Relaxed structures from a DFT study of the aqueous cleavage of the Si-H bond of Si(OSiH3)3-H (a cluster model of silicon's native oxide) by water (helped by ethylenediamine); 3 further explicit waters

They can include metastable forms and fragments. Learned potentials proposed many of the starting structures.

The reactants' complex (2 C, 26 H, 2 N, 7 O and 4 Si atoms, singlet), relaxed in B3LYP-D4 in a continuum of water:
41
pbc="F F F"
Si 1.335 -1.909 3.283
O 2.311 -0.743 2.64
Si 2.731 0.19 1.378
O 1.829 1.555 1.382
Si 1.102 2.591 2.459
O 2.433 -0.577 -0.021
Si 2.392 -2.033 -0.803
H 4.151 0.535 1.493
O 1.024 0.224 -3.135
N -1.994 1.498 -0.68
C -2.16 0.907 0.655
C -1.286 -0.323 0.862
N -1.689 -1.443 -0.002
O -1.357 -1.205 -2.739
O 0.596 2.119 -1.25
O -3.382 0.284 -3.774
H 0.671 -2.658 2.189
H 0.316 -1.268 4.145
H 2.176 -2.825 4.086
H 0.205 1.823 3.353
H 0.329 3.57 1.668
H 2.142 3.279 3.26
H 0.996 -2.364 -1.148
H 3.222 -1.942 -2.024
H 2.941 -3.078 0.096
H 0.994 0.684 -3.987
H 0.92 0.942 -2.453
H -2.575 2.334 -0.764
H -2.324 0.853 -1.4
H -3.214 0.638 0.863
H -1.874 1.664 1.403
H -0.241 -0.074 0.628
H -1.329 -0.591 1.934
H -1.098 -2.254 0.19
H -2.645 -1.731 0.223
H -1.471 -1.262 -1.742
H -0.514 -0.716 -2.879
H -2.645 -0.276 -3.416
H -0.367 1.9 -1.02
H -3.748 -0.228 -4.51
H 1.096 1.91 -0.442

The products' complex (2 C, 26 H, 2 N, 7 O and 4 Si atoms, singlet), relaxed in B3LYP-D4 in a continuum of water:
41
pbc="F F F"
Si -0.404 -3.131 -0.921
O 0.069 -1.575 -0.689
Si 1.407 -0.608 -0.654
O 1.901 -0.442 -2.21
Si 1.42 -0.31 -3.774
O 2.6 -1.475 0.071
Si 3.062 -2.207 1.468
H 0.365 3.492 2.003
O 1.1 0.767 0.064
N -1.364 1.13 1.158
C -2.476 0.25 0.71
C -3.087 0.674 -0.616
N -2.123 0.659 -1.722
O -0.263 0.553 3.732
O 2.074 1.159 2.474
O -0.059 2.547 -1.68
H 0.277 -4.024 0.05
H -1.869 -3.199 -0.717
H -0.072 -3.573 -2.299
H 1.765 1.035 -4.291
H -0.044 -0.523 -3.888
H 2.127 -1.335 -4.58
H 1.951 -2.2 2.451
H 3.441 -3.609 1.169
H 4.232 -1.499 2.039
H 0.636 0.747 3.358
H -1.622 2.122 1.104
H 0.521 2.037 -1.067
H -0.462 0.991 0.616
H -3.254 0.273 1.486
H -2.076 -0.771 0.656
H -3.946 0.001 -0.792
H -3.494 1.694 -0.521
H -1.679 -0.259 -1.796
H -2.611 0.816 -2.605
H -1.108 0.926 2.149
H -0.845 1.935 -1.736
H 2.275 2.103 2.559
H 1.742 1.042 1.531
H -0.251 -0.395 3.936
H 0.142 4.181 1.771

An intermediate (2 C, 26 H, 2 N, 7 O and 4 Si atoms, singlet), relaxed in B3LYP-D4 in a continuum of water:
41
pbc="F F F"
Si -2.742 1.251 -1.698
O -1.298 0.644 -1.236
Si -0.763 -1.13 -1.354
O -0.313 -2.825 -1.504
Si 1.085 -3.523 -1.957
O 0.407 -0.682 -2.482
Si 0.83 0.696 -3.261
H -2.156 -1.468 -1.758
O -0.285 -1.104 0.255
N 0.418 2.228 0.268
C -0.217 2.837 1.474
C -1.393 2.019 1.983
N -1.033 0.618 2.223
O 2.105 -1.035 3.29
O 2.214 0.07 0.723
O 0.542 -2.928 2.034
H -3.073 0.924 -3.111
H -3.86 0.749 -0.852
H -2.69 2.73 -1.56
H 1.048 -4.956 -1.553
H 1.303 -3.488 -3.43
H 2.28 -2.91 -1.312
H 1.88 0.328 -4.245
H -0.305 1.304 -3.999
H 1.404 1.713 -2.346
H -0.6 -0.377 0.879
H -0.278 1.743 -0.357
H 0.906 2.938 -0.288
H 1.127 1.502 0.522
H 0.564 2.934 2.242
H -0.563 3.843 1.205
H -1.77 2.528 2.888
H -2.208 2.042 1.243
H -1.841 0.118 2.6
H -0.303 0.554 2.938
H 1.583 -1.787 2.912
H 2.912 -1.437 3.642
H 2.316 -0.206 1.662
H 1.47 -0.493 0.418
H 1.069 -3.62 1.608
H 0.226 -2.343 1.294

An intermediate (2 C, 26 H, 2 N, 7 O and 4 Si atoms, singlet), relaxed in B3LYP-D4 in a continuum of water:
41
pbc="F F F"
Si 1.819 1.786 -2.443
O 1.012 0.484 -1.895
Si -0.594 0.483 -0.951
O -2.222 0.698 -0.154
Si -3.537 -0.258 -0.277
O -1.354 -0.228 -2.283
Si -0.788 -0.807 -3.708
H -0.445 1.964 -0.834
O -0.015 -0.531 0.193
N 2.216 0.016 1.347
C 1.764 0.734 2.57
C 0.747 -0.069 3.367
N -0.583 -0.121 2.705
O -1.975 2.293 1.99
O 0.368 -3.075 -0.282
O 2.544 -1.767 -1.588
H 0.963 2.701 -3.25
H 2.943 1.333 -3.305
H 2.4 2.599 -1.334
H -4.434 0.031 0.877
H -3.207 -1.71 -0.232
H -4.324 -0.012 -1.516
H -0.18 0.245 -4.561
H 0.181 -1.917 -3.542
H -1.969 -1.345 -4.435
H -0.485 -0.392 1.653
H 1.339 -0.244 0.72
H 2.858 0.598 0.798
H 2.718 -0.847 1.584
H 2.638 0.932 3.205
H 1.344 1.698 2.251
H 0.627 0.392 4.356
H 1.097 -1.102 3.511
H -1.057 0.805 2.702
H -1.203 -0.786 3.177
H -2.852 2.454 2.369
H -2.142 1.763 1.161
H 0.149 -2.104 -0.118
H -0.271 -3.37 -0.946
H 1.905 -2.378 -1.167
H 2.005 -0.947 -1.714
